Relaxed surfaces of BaSr3 (Pm-3m)

Miller indices refer to the conventional cell with roughly a = 6.0 Å. A slab's termination, or an adsorbate's site, needn't be the most stable one. Unless it was free, the lattice is the bulk crystal's, which may come from another functional.

A (111) slab (5 Ba and 15 Sr atoms), relaxed in PBEsol:
20
Lattice="8.4927 0 0 4.2464 7.3549 0 0 0 29.6686" pbc="T T F"
Ba 0 0 7.928
Sr 4.246 0.014 8.029
Sr 2.135 3.671 8.029
Sr 6.358 3.671 8.029
Sr 2.113 1.22 11.384
Sr 6.38 1.22 11.384
Sr 4.246 4.915 11.384
Ba 8.493 4.903 11.361
Ba 4.246 2.452 14.834
Sr 8.493 2.452 14.834
Sr 6.37 6.129 14.834
Sr 10.616 6.129 14.834
Ba 0 0 18.308
Sr 6.38 3.683 18.284
Sr 10.606 3.683 18.284
Sr 8.493 7.343 18.284
Sr 2.135 1.233 21.64
Sr 6.358 1.233 21.64
Sr 4.246 4.889 21.64
Ba 8.493 4.903 21.741

A (100) slab (3 Ba and 9 Sr atoms), relaxed in PBEsol with the first 4 atoms held:
12
Lattice="6.0053 0 0 0 6.0053 0 0 0 30.8132" pbc="T T F"
Ba 0 0 13.905
Sr 3.003 3.003 13.905
Sr 3.003 0 16.908
Sr 0 3.003 16.908
Ba 0 0 7.827
Sr 3.003 3.003 8.035
Sr 3.003 0 10.908
Sr 0 3.003 10.908
Ba 0 0 19.91
Sr 3.003 3.003 19.921
Sr 3.003 0 22.857
Sr 0 3.003 22.857

A (221) slab (14 Ba and 42 Sr atoms), relaxed in PBEsol:
56
Lattice="8.4927 0 0 0 25.4782 0 0 0 29.8123" pbc="T T F"
Sr 2.12 2.487 8.116
Sr 6.372 2.487 8.116
Ba 4.246 24.222 8.766
Sr 0 24.274 8.839
Ba 0 11.813 9.16
Sr 4.246 11.785 9.296
Sr 2.133 20.464 9.739
Sr 6.36 20.464 9.739
Sr 2.113 8.04 10.04
Sr 6.38 8.04 10.04
Ba 0 16.588 10.532
Sr 4.246 16.602 10.639
Sr 0 4.472 11.075
Ba 4.246 4.465 11.11
Sr 2.13 0.813 11.822
Sr 6.362 0.813 11.822
Sr 2.113 13.413 12.273
Sr 6.38 13.413 12.273
Ba 0 22.635 12.648
Sr 4.246 22.63 12.662
Sr 0 9.985 13.12
Ba 4.246 9.983 13.149
Sr 2.117 18.972 13.532
Sr 6.375 18.972 13.532
Sr 2.118 6.462 14.072
Sr 6.374 6.462 14.072
Ba 0 2.831 14.906
Sr 4.246 2.831 14.906
Sr 0 15.57 14.906
Ba 4.246 15.57 14.906
Sr 2.118 24.678 15.741
Sr 6.374 24.678 15.741
Sr 2.117 12.168 16.28
Sr 6.375 12.168 16.28
Sr 0 21.155 16.692
Ba 4.246 21.157 16.663
Ba 0 8.505 17.164
Sr 4.246 8.51 17.15
Sr 2.113 17.727 17.54
Sr 6.38 17.727 17.54
Sr 2.13 4.848 17.99
Sr 6.362 4.848 17.99
Sr 0 1.19 18.738
Ba 4.246 1.197 18.702
Sr 4.246 14.538 19.173
Ba 0 14.552 19.28
Sr 2.113 23.1 19.772
Sr 6.38 23.1 19.772
Sr 2.133 10.676 20.073
Sr 6.36 10.676 20.073
Sr 4.246 19.355 20.516
Ba 0 19.327 20.652
Sr 0 6.866 20.973
Ba 4.246 6.918 21.046
Sr 2.12 3.174 21.696
Sr 6.372 3.174 21.696

A (110) slab (8 Ba and 24 Sr atoms), relaxed in PBEsol:
32
Lattice="8.4927 0 0 0 12.0105 0 0 0 32.7855" pbc="T T F"
Sr 2.123 9.008 8.083
Sr 6.369 9.008 8.083
Ba 0 0.237 9.938
Ba 0 5.768 9.938
Sr 4.246 0.14 10.009
Sr 4.246 5.866 10.009
Sr 2.109 9.008 12.055
Sr 6.383 9.008 12.055
Sr 2.124 3.003 12.304
Sr 6.369 3.003 12.304
Ba 4.246 6.024 14.242
Ba 4.246 11.992 14.242
Sr 0 6.016 14.253
Sr 0 12 14.253
Sr 2.122 9.008 16.346
Sr 6.371 9.008 16.346
Sr 2.124 3.003 16.44
Sr 6.369 3.003 16.44
Ba 0 0.019 18.543
Sr 4.246 0.01 18.532
Ba 0 5.987 18.543
Sr 4.246 5.995 18.532
Sr 2.123 9.008 20.481
Sr 6.37 9.008 20.481
Sr 2.137 3.003 20.731
Sr 6.356 3.003 20.731
Sr 0 6.145 22.777
Ba 4.246 6.242 22.848
Ba 4.246 11.774 22.848
Sr 0 11.871 22.777
Sr 2.123 3.003 24.702
Sr 6.37 3.003 24.702
